Relaxed surfaces of Er6BeS5 (C2/m)

Miller indices refer to the conventional cell with roughly a = 6.8 Å, b = 11.7 Å, c = 6.7 Å, beta = 109.5°. A slab's termination, or an adsorbate's site, needn't be the most stable one. Unless it was free, the lattice is the bulk crystal's, which may come from another functional.

A (131) slab (4 Be, 24 Er and 20 S atoms), relaxed in r2SCAN:
48
Lattice="8.6627 0 0 3.469 10.4016 0 0 0 23.6918" pbc="T T F"
S 0.014 0 7.614
S 1.746 5.195 7.625
S 5.211 6.964 7.619
S 8.615 8.687 7.64
S 3.418 1.719 7.694
Be 6.912 3.479 7.68
Er 6.088 0.941 7.861
Er 9.448 2.638 7.857
Er 4.381 4.333 7.868
Er 7.772 6.007 7.89
Er 6.035 9.532 7.923
Er 11.254 7.804 7.952
Er 6.922 3.474 10.321
S 6.054 0.87 10.49
Er 3.466 1.745 10.535
S 0.871 2.596 10.481
S 4.314 4.335 10.501
Er 10.414 5.288 10.477
Er 5.091 6.971 10.482
Be 11.247 7.808 10.493
Er 8.746 8.642 10.48
S 6.112 9.538 10.5
Er 12.093 10.315 10.48
S 7.738 6.093 10.566
S 6.976 3.448 13.126
S 8.602 0.003 13.192
Er 5.968 0.899 13.212
Be 3.467 1.733 13.198
Er 0.96 2.57 13.21
Er 4.3 4.253 13.214
S 1.737 5.206 13.19
S 5.18 6.945 13.21
Er 11.248 7.796 13.156
S 8.661 8.671 13.201
Er 6.09 9.627 13.211
Er 7.792 6.067 13.37
Er 3.46 1.737 15.739
Er 0.016 0.009 15.769
Er 6.942 3.534 15.802
Er 10.333 5.208 15.824
Er 5.266 6.903 15.835
Er 8.626 8.6 15.831
Be 7.802 6.062 16.012
S 2.633 7.822 15.997
S 6.099 0.854 16.052
S 9.503 2.577 16.072
S 4.306 4.346 16.066
S 6.037 9.541 16.078

A (10-1) slab (4 Be, 24 Er and 20 S atoms), relaxed in r2SCAN:
48
Lattice="7.7526 0 0 0 11.6143 0 0 0 23.6943" pbc="T T F"
S 1.969 1.907 7.626
S 5.781 1.946 7.627
S 1.969 9.707 7.626
S 5.781 9.669 7.627
Be 1.933 5.807 7.682
S 5.828 5.807 7.687
Er 0.049 3.905 7.864
Er 3.828 3.929 7.855
Er 0.049 7.709 7.864
Er 3.828 7.686 7.855
Er 0.003 0 7.965
Er 3.874 0 7.969
Er 1.952 5.807 10.33
Be 0.003 0 10.507
Er 1.861 1.871 10.484
Er 5.895 1.872 10.488
S 3.887 3.798 10.483
S 7.745 3.886 10.491
Er 5.806 5.807 10.525
S 7.745 7.728 10.491
S 3.887 7.816 10.483
Er 1.861 9.744 10.484
Er 5.895 9.742 10.488
S 3.877 0 10.589
S 1.937 5.807 13.105
Er 0.009 0 13.169
S 5.822 1.921 13.203
S 1.927 2.009 13.211
Er 3.953 3.936 13.21
Er 7.672 3.935 13.206
Be 5.811 5.807 13.187
Er 3.953 7.678 13.21
Er 7.672 7.679 13.206
S 1.927 9.605 13.211
S 5.822 9.693 13.203
Er 3.862 0 13.365
Er 1.941 5.807 15.726
Er 5.812 5.807 15.729
Er 1.987 1.879 15.839
Er 5.765 1.902 15.83
Er 1.987 9.736 15.839
Er 5.765 9.713 15.83
Be 3.881 0 16.013
S 7.738 0 16.008
S 0.033 3.861 16.067
S 3.846 3.9 16.069
S 3.846 7.714 16.069
S 0.033 7.753 16.067

A (010) slab (2 Be, 12 Er and 10 S atoms), relaxed in r2SCAN:
24
Lattice="6.7146 0 0 -2.2386 6.3299 0 0 0 25.0754" pbc="T T F"
S 3.357 0 7.65
S -1.119 3.165 7.649
Er 1.071 1.514 7.926
Er 3.405 4.816 7.926
Be 0 0 9.629
Er 4.548 1.536 9.577
S 2.238 3.165 9.648
Er -0.072 4.794 9.577
S 3.357 0 11.547
Er 1.076 1.528 11.543
Er 3.4 4.802 11.543
S -1.119 3.165 11.613
S 0 0 13.529
Er 4.433 1.528 13.532
S 2.238 3.165 13.462
Er 0.043 4.802 13.532
Be 3.357 0 15.446
S -1.119 3.165 15.428
Er 1.19 1.536 15.498
Er 3.286 4.794 15.498
Er 4.429 1.514 17.15
Er 0.047 4.816 17.15
S 0 0 17.426
S 2.238 3.165 17.426

A (11-1) slab (3 Be, 18 Er and 15 S atoms), relaxed in r2SCAN:
36
Lattice="6.7078 0 0 2.2403 7.4218 0 0 0 29.981" pbc="T T F"
Er 6.9 3.984 7.874
S 2.294 5.379 8.344
S 1.29 1.683 8.373
Er 4.458 6.698 9.304
Er 3.412 3.091 9.351
Be 5.606 4.397 9.967
S 4.43 0.689 10.078
Er 6.663 2.08 10.813
Er 7.762 5.734 10.808
S 2.234 3.387 11.718
S 3.313 7.104 11.662
Er 4.508 4.729 12.464
Er 3.313 1.024 12.605
S 5.582 2.378 13.322
S 6.76 6.052 13.343
Er 0.056 0.05 14.196
Er 1.143 3.64 14.216
Be 2.227 1.352 14.99
S 3.347 5.063 14.99
Er 4.397 2.653 15.785
Er 5.55 6.485 15.765
S 6.642 4.073 16.638
S 5.579 0.325 16.659
Er 1.14 1.679 17.376
Er 2.185 5.396 17.517
S 3.38 3.021 18.319
S 4.46 6.739 18.263
Er 4.498 0.624 19.168
Er 5.639 4.391 19.173
S 6.731 2.015 19.903
Be 7.795 5.728 20.013
Er 3.281 7.035 20.63
Er 2.235 3.427 20.677
S 3.163 1.02 21.608
S 4.4 4.746 21.637
Er 6.501 6.142 22.106
